Relaxed structures from a DFT study of the intrinsic stacking fault on (111) in a random zinc-blende GaAs0.917Bi0.083 alloy

They can include metastable forms and reference structures, such as a clean host or a free molecule. Learned potentials proposed many of the starting structures, and made any amorphous part.

The alloy (As66Bi6Ga72), relaxed in r2SCAN:
144
Lattice="12.1411 -7.0097 0 0 14.0193 0 -2.0235 1.1683 19.8598" pbc="T T T"
Ga 12.071 -4.694 0.244
Ga 8.096 -4.632 0.43
Ga 10.122 -1.197 0.41
Ga 3.913 2.247 0.409
Ga 10.115 5.836 0.429
Ga 2.027 5.865 0.42
Ga 0.026 9.336 0.421
Ga 4.041 9.375 0.415
Ga 1.988 12.813 0.426
Ga 6.085 -1.179 0.464
Ga 8.252 2.248 0.5
Ga 6.075 6.021 0.486
As 6.07 -1.163 2.942
As 10.076 -1.134 2.891
Bi -0.034 2.319 2.901
As 4.102 2.309 2.875
As 10.094 5.792 2.922
As 2.062 5.925 2.887
As 6.093 5.876 2.938
As 0.008 9.336 2.906
As 4.056 9.355 2.899
As 8.046 9.363 2.919
As 2.03 12.809 2.903
As 8.13 2.315 2.959
Ga 2.178 3.603 3.62
Ga 4.029 -0.011 3.747
Ga 6.101 3.513 3.693
Ga -0.026 6.995 3.712
Ga 4.092 7.041 3.738
Ga 2.037 10.497 3.705
Ga 6.043 10.524 3.749
Ga 9.96 -3.401 3.804
Ga 8.081 0.006 3.772
Ga 10.132 3.474 3.759
Ga 8.108 7.029 3.756
Ga -0.003 13.835 3.813
As 6.07 -3.501 6.224
As 4.067 -0.052 6.218
As 8.089 -0.006 6.236
As 6.105 3.503 6.176
As 10.122 3.5 6.226
As -0.053 7.04 6.173
As 4.099 7.041 6.195
As 8.095 7.013 6.216
As 2.034 10.526 6.158
As 10.029 -3.47 6.252
Bi 2.032 3.51 6.264
As -0.03 13.931 6.265
Ga 2.022 8.179 6.857
Ga 10.107 -5.826 7.007
Ga 6.071 1.171 7.021
Ga 10.096 1.189 7.044
Ga 8.1 4.666 7.005
Ga 6.093 8.208 7.046
Ga 4.056 11.649 7.041
Ga 8.042 -2.32 7.096
Ga 2.022 0.977 7.098
Ga -0.158 4.765 7.1
Ga 4.206 4.758 7.119
Ga 0.009 11.612 7.06
As 10.098 -5.823 9.455
As 4.073 -2.291 9.518
As 6.089 1.162 9.486
As 10.076 1.16 9.523
As 8.068 4.663 9.468
Bi 2.021 8.202 9.505
As 6.124 8.186 9.526
As 0.001 11.689 9.516
As 8.087 -2.328 9.559
As 2.029 1.128 9.551
As -0.053 4.643 9.557
As 4.113 4.648 9.571
Ga 10.096 5.857 10.157
Ga -0.03 2.288 10.3
Ga 4.086 2.293 10.311
Ga 8.08 2.339 10.32
Ga 8.114 -4.666 10.356
Ga 10.102 -1.163 10.394
Ga 6.08 -1.14 10.352
Ga 2.025 5.697 10.363
Ga 6.096 5.861 10.381
Ga -0.158 9.419 10.429
Ga 4.198 9.444 10.391
Ga 2.029 12.835 10.384
As 8.069 -4.627 12.834
As 2.076 -1.175 12.85
As 6.069 -1.156 12.826
As -0.012 2.35 12.76
As 4.081 2.318 12.771
As 8.083 2.294 12.794
As 2.022 5.841 12.809
Bi 10.108 5.843 12.822
As 6.039 5.855 12.842
As 4.064 9.384 12.836
As 10.102 -1.167 12.855
As -0.005 9.315 12.88
Ga 2.032 3.489 13.451
Ga 6.095 3.497 13.614
Ga 4.029 7.041 13.606
Ga 6.061 -3.469 13.662
Ga 10.117 -3.504 13.659
Ga 4.075 0.007 13.657
Ga 8.075 -0.009 13.653
Ga 0.149 0.079 13.699
Ga 10.097 3.344 13.736
Ga 0 6.978 13.652
Ga 7.95 7.106 13.726
Ga 2.023 10.515 13.668
As 6.066 -3.496 16.123
As 10.071 -3.501 16.131
As 4.076 -0.038 16.138
As 8.089 0.017 16.122
Bi 2.018 3.469 16.092
As 6.155 3.488 16.074
As -0.023 7.054 16.129
As 4.078 7.1 16.072
As 2.033 10.509 16.137
As 10.111 3.478 16.179
As 8.066 7.026 16.173
As 0.011 13.984 16.151
Ga 4.217 4.777 16.787
Ga 8.051 -2.314 16.92
Ga 10.12 8.164 16.935
Ga 6.071 1.17 16.969
Ga 10.099 1.169 16.99
Ga 8.116 4.676 16.966
Ga -0.127 4.762 16.993
Ga 2.028 8.177 16.96
Ga 6.077 8.223 16.99
Ga -0.003 11.65 16.95
Ga 4.062 11.666 16.965
Ga 2.04 0.989 17.058
As 8.053 -2.32 19.387
Bi 4.082 4.691 19.441
As 10.11 8.141 19.404
As 2.01 8.224 19.443
As -0.003 11.671 19.439
As 4.045 -2.329 19.453
As 2.002 1.081 19.51
As 6.089 1.133 19.457
As 10.11 1.158 19.465
As -0.066 4.692 19.451
As 8.142 4.667 19.456
As 6.091 8.237 19.474

The alloy (As66Bi6Ga72), relaxed in r2SCAN:
144
Lattice="12.1411 -7.0097 0 0 14.0193 0 0 -2.3366 19.8596" pbc="T T T"
Ga 1.97 12.798 0.244
Ga 12.08 -4.684 0.425
Ga 8.097 -4.638 0.435
Ga 6.104 -1.187 0.422
Ga 10.135 -1.196 0.431
Ga 3.902 2.268 0.412
Ga 10.106 5.848 0.427
Ga 0.033 9.332 0.423
Ga 4.032 9.377 0.401
Ga 8.261 2.247 0.481
Ga 2.021 5.846 0.455
Ga 6.071 6.023 0.499
As 8.085 -4.659 2.921
As 12.08 -4.638 2.901
Bi 1.986 -1.184 2.902
As 6.161 -1.182 2.888
As 10.127 -1.175 2.916
As 8.15 2.314 2.935
As 12.134 2.289 2.916
As 4.053 2.403 2.877
As 2.031 5.835 2.93
As 10.059 5.844 2.919
As 4.066 9.324 2.887
As 6.076 5.88 2.953
Ga 4.208 0.087 3.614
Ga 6.06 -3.508 3.746
Ga 12.139 -0.031 3.741
Ga 1.985 3.486 3.723
Ga 6.121 3.517 3.676
Ga 4.052 7.019 3.725
Ga 11.972 -6.911 3.8
Ga 10.088 -3.482 3.753
Ga 8.138 -0.005 3.756
Ga 10.142 3.507 3.755
Ga 8.075 7.036 3.763
Ga 2.031 10.335 3.813
As 12.051 -6.976 6.249
As 6.091 -3.554 6.219
As 10.108 -3.503 6.224
As 8.132 -0.008 6.218
As 12.136 -0.005 6.215
As 1.967 3.536 6.178
As 6.13 3.527 6.153
As 10.122 3.504 6.215
As 4.051 7.031 6.172
As 8.099 7.022 6.233
Bi 4.06 -0.003 6.259
As 1.996 10.425 6.266
Ga 4.055 4.671 6.837
Ga 8.093 -2.342 7.038
Ga 12.113 -2.312 7.041
Ga 10.128 1.162 7.021
Ga 8.115 4.701 7.03
Ga 12.131 4.689 7.006
Ga 6.079 8.15 7.045
Ga 10.071 -5.816 7.095
Ga 4.045 -2.53 7.104
Ga 1.868 1.257 7.093
Ga 6.225 1.259 7.12
Ga 2.021 8.107 7.063
As 8.108 -2.343 9.499
As 12.094 -2.341 9.519
As 10.092 1.163 9.481
Bi 4.049 4.702 9.489
As 8.144 4.682 9.513
As 12.121 4.695 9.454
As 2.018 8.188 9.519
As 6.095 8.229 9.523
As 10.11 -5.825 9.557
As 4.05 -2.374 9.556
As 1.97 1.141 9.552
As 6.131 1.15 9.572
Ga 12.118 2.358 10.167
Ga 1.992 -1.214 10.3
Ga 6.105 -1.206 10.316
Ga 10.101 -1.167 10.325
Ga 10.135 5.851 10.346
Ga 12.127 -4.664 10.388
Ga 8.104 -4.645 10.359
Ga 4.044 2.201 10.358
Ga 8.117 2.36 10.381
Ga 1.866 5.911 10.422
Ga 6.225 5.941 10.387
Ga 4.048 9.332 10.389
As 8.097 -4.668 12.83
As 12.13 -4.672 12.849
As 2.014 -1.158 12.761
As 6.103 -1.187 12.777
As 10.104 -1.222 12.796
As 4.047 2.337 12.804
As 8.064 2.347 12.842
Bi 12.137 2.334 12.829
As 6.098 5.874 12.832
As 10.095 5.882 12.827
As 2.023 5.801 12.874
As 4.098 9.336 12.856
Ga 4.052 -0.01 13.452
Ga -0.001 0.002 13.644
Ga 8.12 -0.009 13.616
Ga 6.053 3.534 13.606
Ga 6.102 -3.503 13.654
Ga 10.103 -3.525 13.661
Ga 12.118 -0.173 13.724
Ga 2.026 3.466 13.657
Ga 9.977 3.598 13.725
Ga 4.054 7 13.658
Ga 8.093 7.042 13.669
Ga 2.171 10.595 13.714
As 12.09 -6.996 16.116
As 6.108 -3.545 16.13
As 10.12 -3.5 16.133
Bi 4.031 -0.016 16.093
As 8.18 -0.014 16.076
As 1.998 3.54 16.139
As 6.097 3.596 16.073
As 4.063 6.992 16.122
As 8.101 7.022 16.133
As 12.127 -0.035 16.163
As 10.086 3.525 16.172
As 2.028 10.488 16.167
Ga 6.24 1.274 16.79
Ga 12.124 4.692 16.936
Ga 2.02 8.127 16.906
Ga 10.088 -5.828 16.958
Ga 4.081 -2.5 17.038
Ga 8.107 -2.337 16.961
Ga 12.126 -2.337 16.997
Ga 1.874 1.249 17.017
Ga 10.145 1.175 16.965
Ga 4.045 4.665 16.971
Ga 8.094 4.718 16.989
Ga 6.085 8.156 16.955
As 10.102 -5.838 19.441
As 8.134 -2.374 19.444
Bi 6.107 1.189 19.444
As 12.104 4.685 19.404
As 2.017 8.134 19.377
As 6.07 8.174 19.441
As 4.041 -2.407 19.483
As 1.931 1.179 19.484
As 10.176 1.17 19.458
As 0.001 4.658 19.475
As 4.022 4.71 19.46
As 8.105 4.732 19.47

The alloy (As66Bi6Ga72), relaxed in r2SCAN:
144
Lattice="12.1411 -7.0097 0 0 14.0193 0 2.0235 1.1683 19.8581" pbc="T T T"
Ga 3.86 2.234 0.227
Ga 12.084 -4.678 0.448
Ga 6.084 -1.175 0.442
Ga 10.131 -1.196 0.436
Ga 12.169 2.325 0.422
Ga 2.011 5.845 0.434
Ga 10.118 5.84 0.414
Ga 4.031 9.373 0.42
Ga 8.102 9.382 0.426
Ga 1.992 12.802 0.45
Ga 8.27 2.24 0.465
Ga 6.07 6.044 0.474
As 12.083 -4.671 2.931
As 6.102 -1.199 2.915
As 10.117 -1.169 2.923
Bi 4.006 2.32 2.886
As 8.211 2.304 2.916
As 12.153 2.335 2.909
As 10.135 5.836 2.894
As 1.984 5.887 2.908
As 6.104 5.963 2.924
As 4.049 9.349 2.906
As 8.107 9.358 2.907
As 1.998 12.799 2.934
Ga 6.241 3.605 3.563
Ga 12.118 0.025 3.744
Ga 10.17 3.517 3.749
Ga 4.014 7.017 3.739
Ga 8.159 7.041 3.734
Ga 12.138 7.007 3.745
Ga 2.021 10.48 3.747
Ga 6.087 10.502 3.706
Ga 10.09 -3.492 3.755
Ga 4.052 -0.18 3.81
Ga 8.1 -0.017 3.77
Ga 1.862 3.607 3.802
As 10.117 -3.498 6.228
As 8.12 -0.053 6.234
As 12.134 0.003 6.218
As 1.933 3.541 6.248
Bi 6.085 3.507 6.222
As 10.161 3.507 6.213
As 3.993 7.047 6.191
As 8.161 7.04 6.192
As 12.136 7.007 6.21
As 2.02 10.506 6.219
As 6.082 10.527 6.159
As 4.02 -0.09 6.262
Ga 6.079 8.179 6.854
Ga 8.102 -2.372 7.049
Ga 2.009 1.181 6.996
Ga 10.122 1.169 7.035
Ga 12.153 4.669 7.024
Ga 1.994 8.201 7.048
Ga 12.089 -2.311 7.086
Ga 6.068 0.983 7.094
Ga 3.897 4.76 7.087
Ga 8.246 4.758 7.121
Ga 10.145 8.21 7.051
Ga 4.051 11.608 7.052
As 1.998 1.186 9.447
As 8.115 -2.291 9.524
As 6.071 1.131 9.548
As 10.132 1.162 9.498
As 3.994 4.64 9.546
As 12.113 4.663 9.482
As 1.975 8.169 9.525
Bi 6.07 8.201 9.504
As 10.166 8.186 9.528
As 4.042 11.689 9.508
As 12.13 -2.326 9.551
As 8.153 4.649 9.573
Ga 2 12.869 10.157
Ga 12.158 -4.665 10.348
Ga 4.013 2.287 10.296
Ga 8.127 2.295 10.315
Ga 12.125 2.336 10.331
Ga 6.069 -1.183 10.382
Ga 10.128 -1.142 10.353
Ga 6.067 5.696 10.363
Ga 2.008 5.844 10.385
Ga 10.14 5.862 10.387
Ga 3.888 9.418 10.421
Ga 8.245 9.446 10.398
As 12.117 -4.629 12.826
As 6.122 -1.172 12.85
As 10.124 -1.16 12.824
As 8.128 2.32 12.776
As 12.135 2.288 12.802
As 4.04 2.351 12.758
As 2.014 5.839 12.848
As 6.073 5.84 12.808
As 8.12 9.388 12.843
Bi 2.017 12.849 12.818
As 10.093 5.857 12.85
As 4.049 9.315 12.872
Ga 6.079 3.492 13.469
Ga 8.128 0.003 13.648
Ga 2.02 3.5 13.643
Ga 10.145 3.495 13.614
Ga 4.05 6.979 13.645
Ga 8.076 7.043 13.604
Ga 10.118 -3.466 13.672
Ga 12.129 -0.018 13.659
Ga 4.188 0.08 13.697
Ga 12.009 7.109 13.732
Ga 2.009 10.349 13.733
Ga 6.073 10.516 13.667
As 10.123 -3.49 16.136
As 4.037 -0.036 16.149
As 8.13 -0.047 16.124
As 12.14 0.002 16.132
As 1.963 3.5 16.114
Bi 6.055 3.476 16.113
As 10.203 3.486 16.07
As 4.017 7.056 16.121
As 8.119 7.104 16.067
As 6.077 10.507 16.137
As 12.124 7.034 16.184
As 2.018 10.485 16.174
Ga 8.272 4.784 16.786
Ga 4.041 11.651 16.949
Ga 8.108 -2.36 16.966
Ga 12.115 -2.325 16.96
Ga 6.084 0.964 17.02
Ga 2.029 1.178 16.979
Ga 10.123 1.163 16.961
Ga 12.167 4.678 16.952
Ga 3.876 4.765 16.975
Ga 2.001 8.18 16.991
Ga 6.065 8.174 16.961
Ga 10.122 8.223 16.979
As 12.131 -2.333 19.444
As 10.147 1.121 19.447
As 3.921 4.698 19.428
Bi 8.13 4.697 19.436
As 12.201 4.672 19.437
As 6.036 8.221 19.448
As 4.04 11.671 19.437
As 8.091 -2.335 19.454
As 6.041 1.048 19.46
As 2.026 1.169 19.467
As 2.015 8.167 19.468
As 10.14 8.238 19.455

The alloy (As66Bi6Ga72), relaxed in r2SCAN:
144
Lattice="12.1411 -7.0097 0 0 14.0193 0 0 -2.3366 19.8594" pbc="T T T"
Ga 2.009 1.173 0.186
Ga 10.13 -5.816 0.402
Ga 8.099 -2.374 0.412
Ga 12.086 -2.324 0.441
Ga 6.101 0.998 0.415
Ga 10.118 1.175 0.412
Ga 1.993 8.2 0.402
Ga 6.074 8.175 0.407
Ga 4.04 11.601 0.408
Ga 0.029 11.685 0.406
Ga 3.888 4.763 0.46
Ga 8.254 4.768 0.491
Bi 2.02 1.176 2.843
As 10.072 -5.836 2.894
As 4.079 -2.439 2.874
As 8.097 -2.351 2.903
As 12.092 -2.282 2.914
As 6.159 1.141 2.868
As 10.116 1.174 2.895
As 12.122 4.639 2.903
As 4.038 4.733 2.932
As 8.135 4.697 2.944
As 2.01 8.19 2.886
As 6.084 8.172 2.883
Ga 4.213 -0.117 3.609
Ga 6.096 -3.545 3.737
Ga 10.113 -3.509 3.749
Ga 8.136 -0.021 3.734
Ga 12.127 0.035 3.731
Ga 6.092 3.498 3.676
Ga 10.118 3.482 3.749
Ga 4.054 7.07 3.703
Ga 2.021 10.511 3.742
Ga 11.997 -7.081 3.773
Ga 1.987 3.671 3.778
Ga 8.078 7.021 3.752
As 12.052 -7.007 6.237
As 6.097 -3.554 6.225
As 10.117 -3.505 6.231
As 8.138 -0.011 6.212
As 12.134 0.011 6.216
As 6.121 3.528 6.162
As 10.118 3.498 6.224
As 1.964 3.571 6.23
As 4.059 7.045 6.166
As 8.09 7.02 6.233
As 1.997 10.469 6.227
Bi 4.055 -0.022 6.261
Ga 4.061 4.691 6.868
Ga 8.097 -2.344 7.043
Ga 10.123 1.164 7.034
Ga 8.113 4.698 7.036
Ga 12.129 4.68 7.027
Ga 2.024 8.14 7.026
Ga 10.075 -5.827 7.078
Ga 4.048 -2.533 7.124
Ga 12.106 -2.292 7.067
Ga 1.86 1.255 7.075
Ga 6.224 1.251 7.108
Ga 6.081 8.155 7.059
As 10.115 -5.833 9.544
As 8.111 -2.345 9.505
As 12.086 -2.333 9.538
As 1.969 1.136 9.539
As 10.088 1.159 9.492
Bi 4.054 4.706 9.516
As 8.141 4.68 9.521
As 12.119 4.686 9.47
As 2.019 8.203 9.49
As 6.096 8.225 9.533
As 4.05 -2.382 9.571
As 6.126 1.143 9.562
Ga 12.119 2.351 10.171
Ga 1.991 -1.214 10.305
Ga 6.105 -1.208 10.319
Ga 10.095 -1.163 10.347
Ga 10.133 5.85 10.348
Ga 12.127 -4.667 10.384
Ga 8.111 -4.65 10.354
Ga 4.042 2.193 10.357
Ga 8.108 2.357 10.382
Ga 1.864 5.931 10.411
Ga 6.229 5.943 10.409
Ga 4.046 9.326 10.394
As 8.105 -4.668 12.825
As 12.131 -4.671 12.845
As 2.016 -1.151 12.766
As 6.103 -1.182 12.78
As 10.104 -1.213 12.818
As 4.046 2.337 12.805
As 8.055 2.348 12.843
Bi 12.138 2.337 12.831
As 10.094 5.889 12.827
As 2.019 5.823 12.865
As 6.097 5.883 12.853
As 4.097 9.339 12.858
Ga 4.054 -0.01 13.472
Ga 6.108 -3.504 13.642
Ga 8.114 -0.006 13.631
Ga 2.025 3.484 13.632
Ga 6.048 3.537 13.612
Ga 10.106 -3.523 13.662
Ga 12.122 -0.162 13.745
Ga -0.001 0.002 13.652
Ga 9.972 3.599 13.71
Ga 4.047 7.009 13.674
Ga 8.097 7.046 13.68
Ga 2.171 10.598 13.711
As 12.096 -7.006 16.127
As 6.117 -3.563 16.115
As 10.122 -3.509 16.134
Bi 4.025 -0.036 16.116
As 8.17 -0.02 16.092
As 1.992 3.565 16.108
As 6.09 3.591 16.08
As 4.052 6.998 16.143
As 8.108 7.012 16.144
As 12.129 -0.027 16.188
As 10.086 3.518 16.155
As 2.03 10.485 16.164
Ga 6.227 1.27 16.801
Ga 12.125 4.667 16.93
Ga 2.017 8.148 16.945
Ga 10.097 -5.834 16.963
Ga 4.094 -2.537 17.03
Ga 8.103 -2.352 16.955
Ga 12.118 -2.334 16.992
Ga 10.135 1.181 16.962
Ga 1.875 1.288 16.976
Ga 4.036 4.667 16.965
Ga 8.102 4.702 16.981
Ga 6.091 8.144 16.953
As 10.114 -5.839 19.437
As 8.136 -2.393 19.424
As 1.936 1.221 19.418
Bi 6.088 1.193 19.446
As 10.164 1.177 19.441
As 4.015 4.718 19.44
As 8.116 4.715 19.448
As 12.112 4.658 19.384
As 2.015 8.17 19.419
As 6.078 8.161 19.423
As 4.054 -2.436 19.457
As 12.13 -2.343 19.455

The alloy (As66Bi6Ga72), relaxed in r2SCAN:
144
Lattice="12.1411 -7.0097 0 0 14.0193 0 2.0235 1.1683 19.8599" pbc="T T T"
Ga 2.023 1.168 0.226
Ga 8.106 -2.371 0.398
Ga 12.087 -2.322 0.446
Ga 6.082 0.967 0.435
Ga 10.112 1.175 0.413
Ga 12.169 4.675 0.4
Ga 3.87 4.773 0.408
Ga 1.989 8.203 0.401
Ga 6.068 8.173 0.423
Ga 10.137 8.205 0.396
Ga 4.035 11.623 0.435
Ga 8.264 4.773 0.456
As 8.111 -2.344 2.882
As 12.098 -2.281 2.922
As 6.126 1.105 2.891
Bi 2.035 1.177 2.899
As 10.108 1.173 2.899
As 12.119 4.635 2.893
As 4.016 4.743 2.865
As 8.141 4.694 2.899
As 2.004 8.192 2.885
As 6.07 8.166 2.905
As 10.083 8.185 2.884
As 4.068 11.621 2.909
Ga 6.065 3.504 3.52
Ga 10.115 -3.509 3.746
Ga 8.132 -0.024 3.745
Ga 12.124 0.039 3.735
Ga 10.113 3.483 3.74
Ga 4.026 7.043 3.713
Ga 8.095 7.011 3.723
Ga 2.017 10.511 3.741
Ga 6.102 10.499 3.695
Ga 4.197 -0.107 3.799
Ga 2.005 3.693 3.793
Ga 11.996 6.927 3.778
As 10.127 -3.507 6.23
As 8.131 -0.056 6.23
As 12.14 0.012 6.22
Bi 6.056 3.493 6.201
As 10.154 3.493 6.216
As 1.968 3.556 6.249
As 8.146 7.041 6.194
As 12.112 6.994 6.243
As 3.996 7.053 6.186
As 2.017 10.52 6.223
As 6.095 10.532 6.161
As 4.048 -0.071 6.261
Ga 6.074 8.185 6.868
Ga 2.014 1.184 6.979
Ga 10.124 1.163 7.048
Ga 12.141 4.661 7.045
Ga 2.001 8.21 7.049
Ga 4.06 11.62 7.039
Ga 8.114 -2.371 7.054
Ga 12.105 -2.309 7.07
Ga 6.087 0.985 7.117
Ga 8.229 4.749 7.094
Ga 3.908 4.775 7.118
Ga 10.131 8.204 7.071
As 2.002 1.189 9.437
As 8.123 -2.292 9.529
As 12.139 -2.325 9.539
As 10.137 1.161 9.509
As 12.113 4.659 9.499
As 1.978 8.176 9.527
Bi 6.07 8.206 9.516
As 10.161 8.188 9.543
As 4.046 11.697 9.499
As 6.081 1.135 9.564
As 4.003 4.648 9.568
As 8.143 4.643 9.554
Ga 2.004 12.872 10.157
Ga 12.161 -4.663 10.345
Ga 4.014 2.288 10.297
Ga 8.133 2.298 10.325
Ga 12.126 2.335 10.345
Ga 6.073 -1.184 10.382
Ga 10.136 -1.146 10.354
Ga 6.074 5.701 10.375
Ga 2.008 5.849 10.387
Ga 10.127 5.856 10.379
Ga 3.887 9.428 10.422
Ga 8.243 9.448 10.414
As 12.116 -4.629 12.825
As 6.12 -1.176 12.848
As 10.126 -1.166 12.825
As 4.035 2.346 12.76
As 8.125 2.319 12.785
As 12.128 2.286 12.817
As 2.009 5.84 12.848
As 6.07 5.838 12.818
As 10.077 5.848 12.843
Bi 2.018 12.848 12.82
As 4.042 9.32 12.872
As 8.115 9.382 12.859
Ga 6.073 3.489 13.47
Ga 8.129 -0.003 13.643
Ga 2.021 3.502 13.647
Ga 10.138 3.496 13.629
Ga 4.045 6.983 13.64
Ga 8.073 7.037 13.623
Ga 10.118 -3.47 13.68
Ga 12.127 -0.02 13.665
Ga 4.192 0.078 13.705
Ga 11.997 7.102 13.71
Ga 2.005 10.351 13.743
Ga 6.07 10.516 13.671
As 10.131 -3.493 16.145
As 8.141 -0.055 16.118
As 12.145 0.002 16.136
As 1.977 3.509 16.119
Bi 6.05 3.476 16.114
As 10.198 3.489 16.088
As 4.016 7.069 16.115
As 8.119 7.096 16.089
As 6.078 10.513 16.138
As 4.054 -0.028 16.16
As 12.115 7.029 16.158
As 2.019 10.493 16.186
Ga 8.254 4.771 16.812
Ga 2.015 1.168 16.936
Ga 8.111 -2.366 16.966
Ga 12.124 -2.325 16.959
Ga 6.114 0.973 17.02
Ga 10.125 1.16 16.955
Ga 12.165 4.687 16.954
Ga 3.892 4.785 16.975
Ga 2.001 8.185 16.992
Ga 6.061 8.182 16.955
Ga 10.128 8.217 16.98
Ga 4.046 11.658 16.951
As 8.093 -2.35 19.442
As 12.142 -2.334 19.431
As 6.069 1.067 19.447
As 10.153 1.115 19.423
As 2.006 1.156 19.395
As 3.947 4.712 19.416
As 12.193 4.677 19.427
As 6.036 8.236 19.424
As 10.139 8.231 19.444
As 4.045 11.679 19.427
Bi 8.108 4.679 19.459
As 2.008 8.172 19.457

The alloy (As66Bi6Ga72), relaxed in r2SCAN:
144
Lattice="12.1411 -7.0097 0 0 14.0193 0 -2.0235 1.1683 19.8597" pbc="T T T"
Ga 2.023 1.15 0.197
Ga 10.134 -5.817 0.411
Ga 8.098 -2.369 0.407
Ga 12.073 -2.316 0.405
Ga 10.107 1.18 0.402
Ga 3.908 4.773 0.402
Ga 1.996 8.197 0.414
Ga 6.073 8.182 0.409
Ga 4.044 11.625 0.432
Ga 0.023 11.685 0.392
Ga 6.079 0.988 0.471
Ga 8.247 4.768 0.501
As 8.095 -2.342 2.895
As 6.123 1.129 2.941
Bi 2.034 1.155 2.858
As 10.098 1.184 2.881
As -0.069 4.739 2.863
As 4.068 4.751 2.859
As 2.017 8.185 2.904
As 6.08 8.183 2.885
As 10.077 8.181 2.906
As -0.027 11.65 2.881
As 4.086 11.626 2.906
As 8.124 4.694 2.958
Ga 2.007 3.705 3.613
Ga 10.109 -3.499 3.733
Ga 8.135 -0.018 3.748
Ga 6.066 3.506 3.694
Ga 10.118 3.485 3.749
Ga -0.04 7.044 3.701
Ga 4.072 7.047 3.715
Ga 8.072 7.025 3.749
Ga 2.024 10.533 3.703
Ga 6.097 10.487 3.738
Ga 4.189 -0.105 3.806
Ga -0.138 13.935 3.785
As 6.085 -3.509 6.225
As 10.069 -3.49 6.213
As 8.107 -0.007 6.229
As 6.1 3.496 6.186
As 10.115 3.494 6.227
As -0.052 7.043 6.178
As 4.102 7.046 6.189
As 8.086 7.015 6.224
As 2.036 10.537 6.167
As 4.096 -0.075 6.269
Bi 2.014 3.517 6.263
As -0.057 13.945 6.254
Ga 2.022 8.183 6.86
Ga 10.098 -5.822 7.027
Ga 6.089 1.165 7.045
Ga 8.095 4.667 7.011
Ga 0 11.621 7.047
Ga 8.073 -2.332 7.059
Ga 2.016 0.972 7.077
Ga 10.103 1.188 7.057
Ga -0.159 4.769 7.122
Ga 4.199 4.761 7.11
Ga 6.092 8.205 7.06
Ga 4.07 11.631 7.069
As 10.091 -5.819 9.469
As 4.076 -2.302 9.539
As 8.1 -2.333 9.532
As 2.025 1.129 9.538
As 6.096 1.163 9.505
As 10.073 1.163 9.533
As 8.063 4.662 9.476
Bi 2.022 8.206 9.51
As 6.118 8.185 9.536
As -0.004 11.699 9.504
As -0.06 4.647 9.573
As 4.104 4.647 9.563
Ga 10.093 5.858 10.159
Ga 6.095 -1.15 10.343
Ga -0.03 2.286 10.304
Ga 4.081 2.293 10.309
Ga 8.083 2.341 10.34
Ga 8.11 -4.662 10.358
Ga 10.097 -1.161 10.399
Ga 2.023 5.7 10.366
Ga 6.088 5.857 10.382
Ga -0.159 9.427 10.424
Ga 4.199 9.437 10.416
Ga 2.026 12.837 10.38
As 8.072 -4.628 12.834
As 2.077 -1.175 12.846
As 6.086 -1.169 12.818
As -0.004 2.347 12.766
As 4.081 2.317 12.772
As 8.089 2.288 12.813
As 2.027 5.839 12.812
As 6.036 5.847 12.843
Bi 10.116 5.839 12.822
As 10.104 -1.168 12.858
As -0.002 9.321 12.875
As 4.072 9.378 12.859
Ga 2.033 3.491 13.468
Ga 4.089 -0.003 13.633
Ga 6.095 3.492 13.619
Ga 0.002 6.983 13.641
Ga 4.029 7.034 13.623
Ga 6.071 -3.472 13.68
Ga 10.119 -3.506 13.653
Ga 8.079 -0.018 13.67
Ga 0.149 0.078 13.71
Ga 10.101 3.345 13.747
Ga 7.951 7.101 13.712
Ga 2.025 10.516 13.668
As 6.075 -3.499 16.145
As 10.069 -3.498 16.125
As 4.094 -0.056 16.108
As 8.089 0.004 16.143
Bi 1.998 3.476 16.112
As 6.148 3.484 16.08
As -0.034 7.069 16.115
As 4.068 7.094 16.09
As 2.026 10.514 16.136
As 10.105 3.49 16.189
As 8.061 7.028 16.156
As 0.006 13.992 16.167
Ga 4.208 4.767 16.8
Ga 10.101 8.178 16.931
Ga 8.067 -2.329 16.956
Ga 2.074 0.974 17.017
Ga 6.068 1.16 16.963
Ga 10.093 1.182 16.987
Ga 8.106 4.69 16.958
Ga -0.153 4.789 16.986
Ga 2.01 8.183 16.954
Ga 6.078 8.21 16.987
Ga -0.003 11.658 16.957
Ga 4.061 11.655 16.958
As 8.081 -2.34 19.426
As 2.038 1.069 19.445
As 6.094 1.12 19.437
As 10.104 1.174 19.447
As -0.087 4.713 19.426
Bi 4.077 4.673 19.445
As 8.132 4.686 19.435
As 1.994 8.238 19.423
As 10.091 8.165 19.385
As 0.001 11.677 19.436
As 4.048 11.674 19.432
As 6.093 8.221 19.457
